Computed properties of Ta3Ti2Ru7 (P-3m1)

Ta3Ti2Ru7 was built from Ti5Co7 (P-3m1; itself a constructed crystal) by replacing Co by Ru, then replacing 60% of the Ti by Ta in an ordered pattern.

Method
The geometry is from r2SCAN (VASP, 450 eV cutoff) under symmetry constraints. Values from PBEsol (VASP) and the machine-learned potential PET-OMat-S follow a separate relaxation.

Computing times, on virtual CPUs of a shared Intel Xeon server
Method | k-points | One run
r2SCAN (VASP) | 7×7×4 | not given
r2SCAN (GPAW) | 7×7×4 | 14 min on 8 CPUs
PBEsol (VASP) | 7×7×4 | not given
MS0 (VASP) | 7×7×4 | not given
PET-OMat-S | n/a | under 1 s on 1 CPU
One run is the wall time to compute the 12-atom cell from scratch, at fixed geometry with those k-points, plus any analysis of its bands, orbitals and charges, which differs between methods.

A machine-learned potential finds that this structure, once disturbed, distorts and gains at least 16 meV per atom. The density of states is a broadened average over interpolated bands, and can be 20% or more from the value at the Fermi level itself.

Structure
The crystal is trigonal, P-3m1 (No. 164), with a = 5.176 Å, c = 8.087 Å. Its sites are Ta 1a (0, 0, 0), 2d (1/3, 2/3, 0.445); Ti 2d (1/3, 2/3, 0.070); Ru 1b (0, 0, 1/2), 6i (0.3491, 0.1745, 0.251).

Stability
At 0 K, PET-OMat-S finds it unstable, with imaginary vibration at the zone centre (down to 77i cm⁻¹).

Properties
Method | Formation energy (eV/atom) | Volume per atom (Å³) | Bulk modulus (GPa) | Density of states within 0.4 eV of E_F (states/eV per atom)
r2SCAN | −0.197 | 15.64 | n/a | 1.07
PBEsol | −0.156 | 15.35 | n/a | 1.11
PET-OMat-S | −0.173 | 15.86 | 230 | n/a

It has no band gap in r2SCAN.